Relaxed point defects in ZnRh2Se4 (Fd-3m)

Each is one defect in a periodic cell, named by the atoms that it adds and removes. Nearby atoms may have rearranged, and its site needn't be the most stable one. Unless it was free, the lattice is the bulk crystal's, which may come from another functional.

Zn in place of one Se atom (Rh16Se31Zn9, charge +2), relaxed in r2SCAN:
56
Lattice="0 0 10.4544 0 -10.4544 0 10.4544 0 0" pbc="T T T"
Rh 5.216 -10.441 0.01
Rh 7.796 -7.82 0.033
Rh 0.008 -5.231 0.01
Rh 2.634 -2.659 0.021
Se 7.688 -10.307 0.146
Se 2.507 -5.159 0.15
Se 0.147 -2.764 0.145
Se 5.29 -7.951 0.153
Zn 1.071 -9.385 1.065
Zn 6.571 -3.881 1.305
Se 5.289 -10.297 2.499
Se 7.615 -7.95 2.499
Se 0.153 -5.146 2.501
Se 2.501 -2.815 2.482
Rh 7.794 -10.416 2.633
Zn 2.511 -7.892 2.559
Rh 0.039 -2.645 2.631
Rh 5.106 -7.783 2.667
Rh 2.666 -5.307 2.667
Se 10.292 -0.155 2.737
Se 5.113 -5.333 2.777
Se 7.995 -2.457 2.756
Zn 9.11 -6.499 3.95
Zn 3.946 -1.346 3.947
Rh 2.665 -7.785 5.143
Se 5.112 -7.671 5.117
Se 2.771 -5.335 5.117
Se 10.349 -2.47 5.109
Se 7.974 -0.102 5.114
Rh 0.011 -10.44 5.216
Rh 5.25 -5.205 5.243
Rh 7.868 -2.587 5.24
Se 2.509 -10.301 5.293
Se 0.152 -7.948 5.306
Se 7.736 -5.068 5.383
Se 5.387 -2.725 5.384
Zn 6.57 -9.145 6.568
Zn 1.313 -3.891 6.56
Se 2.5 -7.967 7.635
Se 0.145 -10.308 7.683
Se 5.388 -5.066 7.724
Se 7.731 -2.725 7.723
Rh 2.632 -10.427 7.793
Rh 0.038 -7.823 7.808
Rh 7.868 -5.207 7.863
Rh 5.248 -2.59 7.861
Se 7.994 -7.692 7.992
Se 10.35 -5.344 7.98
Se 2.762 -2.468 7.981
Se 5.111 -0.11 7.975
Zn 3.945 -6.503 9.104
Zn 9.154 -1.295 9.156
Se 10.293 -7.711 10.297
Se 7.971 -5.339 10.348
Se 5.112 -2.475 10.34
Se 2.725 -0.163 10.289

Zn in place of one Se atom (Rh16Se31Zn9, charge +1, atomic moments summing to 0.8 μB), relaxed in r2SCAN:
56
Lattice="0 0 10.4544 0 -10.4544 0 10.4544 0 0" pbc="T T T"
Rh 5.205 -10.445 0.009
Rh 7.798 -7.824 0.021
Rh 0.012 -5.254 0.017
Rh 2.626 -2.658 0.013
Se 7.685 -10.309 0.138
Se 0.141 -2.778 0.141
Se 5.287 -7.955 0.163
Se 2.511 -5.172 0.169
Zn 1.135 -9.323 1.129
Zn 6.556 -3.897 1.311
Se 5.288 -10.286 2.497
Se 7.651 -7.964 2.489
Se 0.16 -5.153 2.51
Se 2.489 -2.799 2.481
Rh 7.799 -10.433 2.623
Zn 2.543 -7.887 2.564
Rh 0.02 -2.644 2.623
Rh 5.142 -7.775 2.674
Rh 2.674 -5.289 2.695
Se 10.286 -0.166 2.724
Se 5.117 -5.331 2.787
Se 7.978 -2.473 2.76
Zn 9.122 -6.522 3.927
Zn 3.927 -1.331 3.926
Se 5.116 -7.664 5.118
Se 2.78 -5.315 5.133
Se 10.344 -2.471 5.104
Se 7.974 -0.1 5.107
Rh 0.012 -10.438 5.202
Rh 2.674 -7.753 5.162
Rh 7.86 -2.586 5.246
Se 2.511 -10.279 5.275
Se 0.159 -7.944 5.293
Rh 5.26 -5.195 5.256
Se 7.746 -5.071 5.374
Se 5.378 -2.714 5.377
Zn 6.554 -9.14 6.553
Zn 1.303 -3.891 6.561
Se 0.142 -10.304 7.678
Se 2.489 -7.972 7.653
Se 5.378 -5.071 7.737
Se 7.734 -2.726 7.73
Rh 2.627 -10.442 7.788
Rh 0.02 -7.821 7.801
Rh 7.86 -5.211 7.859
Rh 5.249 -2.591 7.856
Se 7.978 -7.696 7.981
Se 10.344 -5.342 7.984
Se 2.762 -2.478 7.976
Se 5.108 -0.111 7.974
Zn 3.928 -6.523 9.118
Zn 9.165 -1.289 9.161
Se 10.285 -7.732 10.28
Se 7.974 -5.341 10.346
Se 5.108 -2.48 10.338
Se 2.717 -0.169 10.278

Rh in place of one Se atom (Rh17Se31Zn8, charge +1, atomic moments summing to 2 μB), loosely relaxed in r2SCAN:
56
Lattice="0 0 10.4544 0 -10.4544 0 10.4544 0 0" pbc="T T T"
Rh 7.839 -7.838 0.016
Rh 10.445 -5.229 0
Se 7.719 -10.328 0.12
Se 5.339 -7.978 0.121
Se 2.484 -5.127 0.131
Se 0.127 -2.745 0.122
Zn 1.343 -9.136 1.314
Zn 6.545 -3.906 1.303
Se 5.338 -10.327 2.473
Se 7.708 -7.951 2.501
Se 0.119 -5.105 2.485
Se 2.496 -2.723 2.474
Rh 7.838 -10.436 2.609
Rh 5.183 -7.838 2.611
Rh 2.605 -5.239 2.625
Rh 0.012 -2.609 2.607
Se 5.082 -5.362 2.742
Se 7.976 -2.472 2.742
Se 10.326 -0.123 2.741
Rh 2.776 -7.66 2.789
Zn 9.138 -6.519 3.931
Zn 3.924 -1.306 3.923
Se 5.082 -7.712 5.087
Se 2.724 -5.349 5.098
Se 10.322 -2.478 5.088
Se 7.963 -0.12 5.097
Rh 2.605 -7.822 5.21
Rh 5.217 -5.231 5.223
Rh 7.838 -2.609 5.221
Rh 10.447 0 5.223
Se 2.485 -10.317 5.324
Se 0.118 -7.968 5.343
Se 7.707 -5.096 5.352
Se 5.354 -2.747 5.354
Zn 6.546 -9.149 6.546
Zn 1.286 -3.906 6.546
Se 0.125 -10.328 7.707
Se 2.495 -7.976 7.726
Se 5.355 -5.096 7.706
Se 7.706 -2.748 7.704
Rh 2.614 -10.453 7.82
Rh 0.011 -7.842 7.84
Rh 7.838 -5.231 7.838
Rh 5.223 -2.618 7.833
Se 7.976 -7.71 7.98
Se 10.322 -5.361 7.975
Se 2.739 -2.483 7.968
Se 5.098 -0.135 7.961
Zn 3.924 -6.529 9.144
Zn 9.143 -1.314 9.139
Se 10.327 -7.711 10.325
Se 7.962 -5.352 10.327
Se 5.1 -2.49 10.315
Se 2.74 -0.142 10.309
Rh 5.231 -0.009 10.442
Rh 2.615 -2.631 10.452

Rh in place of one Se atom (Rh17Se31Zn8, charge -1), relaxed in r2SCAN:
56
Lattice="0 0 10.4544 0 -10.4544 0 10.4544 0 0" pbc="T T T"
Rh 7.843 -7.837 0.004
Se 7.717 -10.326 0.123
Se 5.348 -7.976 0.133
Se 2.485 -5.119 0.14
Se 0.128 -2.742 0.124
Zn 6.518 -3.931 1.317
Zn 1.385 -9.067 1.386
Se 5.348 -10.316 2.474
Se 7.764 -7.963 2.489
Se 0.129 -5.097 2.484
Se 2.489 -2.677 2.47
Rh 7.843 -10.448 2.611
Rh 5.224 -7.84 2.608
Rh 2.603 -5.209 2.619
Rh 0.004 -2.605 2.61
Se 5.063 -5.383 2.73
Se 7.96 -2.491 2.738
Se 10.325 -0.125 2.735
Rh 2.778 -7.654 2.796
Zn 9.172 -6.542 3.91
Zn 3.907 -1.27 3.903
Se 5.063 -7.721 5.065
Se 2.718 -5.372 5.076
Se 10.322 -2.487 5.09
Se 7.958 -0.123 5.095
Rh 2.604 -7.829 5.241
Rh 5.215 -5.235 5.217
Rh 7.831 -2.616 5.223
Rh 10.446 -0.003 5.218
Se 2.485 -10.308 5.333
Se 7.712 -5.109 5.339
Se 5.342 -2.744 5.341
Se 0.13 -7.968 5.353
Zn 6.519 -9.134 6.519
Zn 1.31 -3.928 6.523
Se 0.126 -10.325 7.709
Se 5.343 -5.105 7.707
Se 7.711 -2.747 7.707
Se 2.489 -7.982 7.772
Rh 0.004 -7.839 7.845
Rh 7.832 -5.232 7.831
Rh 5.227 -2.619 7.827
Rh 2.613 -0.008 7.831
Se 7.961 -7.716 7.961
Se 10.323 -5.359 7.966
Se 2.74 -2.495 7.957
Se 5.096 -0.133 7.957
Zn 9.151 -1.304 9.148
Zn 3.908 -6.548 9.175
Se 10.325 -7.715 10.326
Se 7.957 -5.353 10.326
Se 5.097 -2.493 10.314
Se 2.73 -0.134 10.317
Rh 10.446 -5.232 10.45
Rh 2.615 -2.62 10.444
Rh 5.221 -0.007 10.443

Rh in place of one Zn atom (Rh17Se32Zn7, charge +1), loosely relaxed in r2SCAN:
56
Lattice="0 0 10.4544 0 -10.4544 0 10.4544 0 0" pbc="T T T"
Rh 7.85 -7.842 0.03
Rh 0.006 -5.229 0.027
Se 7.739 -10.327 0.124
Se 5.341 -7.991 0.11
Se 2.49 -5.117 0.122
Se 0.153 -2.725 0.112
Rh 1.305 -9.152 1.3
Zn 6.545 -3.912 1.323
Se 5.339 -10.34 2.459
Se 7.684 -7.956 2.495
Se 0.114 -5.067 2.492
Se 2.505 -2.73 2.459
Rh 7.847 -10.421 2.609
Rh 5.171 -7.874 2.576
Rh 2.58 -5.235 2.603
Rh 0.04 -2.558 2.578
Se 2.661 -7.738 2.71
Se 5.073 -5.377 2.724
Se 7.998 -2.453 2.729
Se 10.343 -0.037 2.719
Zn 9.122 -6.514 3.936
Zn 3.929 -1.317 3.929
Se 5.075 -7.726 5.074
Se 2.724 -5.358 5.093
Se 10.343 -2.456 5.075
Se 7.969 -0.111 5.097
Rh 0.005 -10.422 5.22
Rh 2.582 -7.849 5.212
Rh 5.218 -5.24 5.209
Rh 7.855 -2.603 5.211
Se 2.489 -10.33 5.336
Se 5.365 -2.753 5.347
Se 0.115 -7.957 5.382
Se 7.711 -5.095 5.354
Zn 6.544 -9.13 6.541
Zn 1.304 -3.914 6.538
Se 0.15 -10.341 7.724
Se 2.503 -7.988 7.718
Se 5.365 -5.105 7.695
Se 7.72 -2.752 7.696
Rh 7.854 -5.237 7.846
Rh 5.236 -2.622 7.831
Rh 2.63 -0.008 7.829
Rh 0.039 -7.875 7.893
Se 7.997 -7.719 7.997
Se 10.342 -5.377 7.992
Se 2.757 -2.488 7.96
Se 5.112 -0.142 7.957
Zn 3.931 -6.521 9.132
Zn 9.131 -1.321 9.134
Se 7.97 -5.353 10.339
Se 5.114 -2.494 10.312
Se 10.347 -7.73 10.413
Rh 2.632 -2.626 10.438
Se 2.717 -0.087 10.367
Rh 5.242 -0.015 10.435

Rh in place of one Zn atom (Rh17Se32Zn7, charge +2, atomic moments summing to 0.9 μB), loosely relaxed in r2SCAN:
56
Lattice="0 0 10.4544 0 -10.4544 0 10.4544 0 0" pbc="T T T"
Rh 7.855 -7.848 0.026
Rh 0.012 -5.236 0.024
Rh 2.614 -2.612 0
Se 7.722 -10.331 0.12
Se 5.356 -7.98 0.114
Se 2.495 -5.108 0.118
Se 0.141 -2.741 0.116
Rh 1.297 -9.14 1.31
Zn 6.544 -3.909 1.316
Se 5.355 -10.335 2.469
Se 7.7 -7.957 2.493
Se 0.117 -5.086 2.49
Se 2.501 -2.742 2.469
Rh 7.854 -10.424 2.603
Rh 5.2 -7.867 2.583
Rh 2.585 -5.239 2.598
Rh 0.034 -2.59 2.583
Se 2.697 -7.744 2.704
Se 5.078 -5.373 2.725
Se 7.995 -2.458 2.731
Se 10.358 -0.083 2.708
Zn 3.943 -1.327 3.936
Zn 9.108 -6.496 3.953
Se 5.08 -7.724 5.077
Se 2.722 -5.362 5.091
Se 10.34 -2.461 5.077
Se 7.973 -0.109 5.094
Rh 0.012 -10.425 5.213
Rh 2.586 -7.855 5.209
Rh 5.212 -5.24 5.208
Rh 7.854 -2.597 5.213
Se 2.495 -10.335 5.345
Se 0.118 -7.958 5.364
Se 7.702 -5.085 5.364
Se 5.367 -2.755 5.357
Zn 6.542 -9.138 6.543
Zn 1.309 -3.913 6.538
Se 0.14 -10.336 7.709
Se 2.5 -7.98 7.707
Se 5.369 -5.096 7.693
Se 7.712 -2.751 7.697
Rh 2.613 -10.449 7.84
Rh 5.23 -2.616 7.839
Rh 0.032 -7.869 7.861
Rh 7.855 -5.235 7.852
Se 7.993 -7.718 7.992
Se 10.341 -5.375 7.988
Se 2.747 -2.48 7.97
Se 5.1 -0.133 7.968
Zn 3.943 -6.512 9.122
Zn 9.124 -1.324 9.129
Se 7.973 -5.357 10.341
Se 5.101 -2.483 10.322
Se 10.359 -7.742 10.367
Se 2.696 -0.08 10.372
Rh 5.224 -10.452 10.451
